Relaxed crystal structures

Cu2AlBSe4 (I-4), relaxed in r2SCAN:
{"group": "I-4", "cell": {"a": 5.424, "c": 10.442}, "sites": [["Cu", "2a", 0, 0, 0], ["Cu", "2c", 0, 0.5, 0.25], ["Al", "2b", 0, 0, 0.5], ["B", "2d", 0, 0.5, 0.75], ["Se", "8g", 0.222, 0.2754, 0.8645]]}

GaAl(PO4)2 (C2), relaxed in r2SCAN:
{"group": "C2", "cell": {"a": 7.044, "b": 7.028, "c": 6.911, "beta": 90.53}, "sites": [["Ga", "2a", 0, 0, 0], ["Al", "2b", 0, 0.6208, 0.5], ["P", "4c", 0.1871, 0.3086, 0.7498], ["O", "4c", 0.0551, 0.1387, 0.7855], ["O", "4c", 0.0682, 0.4833, 0.6981], ["O", "4c", 0.1836, 0.7655, 0.421], ["O", "4c", 0.1991, 0.8452, 0.0634]]}

GaAl(PO4)2 (P3121), relaxed in r2SCAN:
{"group": "P3_121", "cell": {"a": 4.931, "c": 22.005}, "sites": [["Ga", "3a", 0.4714, 0, "1/3"], ["Al", "3b", 0.4501, 0, "5/6"], ["P", "6c", 0.4632, 0.0048, 0.5828], ["O", "6c", 0.4044, 0.2966, 0.8012], ["O", "6c", 0.4203, 0.3171, 0.3046], ["O", "6c", 0.4275, 0.2756, 0.5588], ["O", "6c", 0.3957, 0.2575, 0.0641]]}

Cu2GaAlTe4 (I-4), relaxed in r2SCAN:
{"group": "I-4", "cell": {"a": 6.038, "c": 12.011}, "sites": [["Cu", "2a", 0, 0, 0], ["Cu", "2c", 0, 0.5, 0.25], ["Ga", "2b", 0, 0, 0.5], ["Al", "2d", 0, 0.5, 0.75], ["Te", "8g", 0.2402, 0.2495, 0.1254]]}
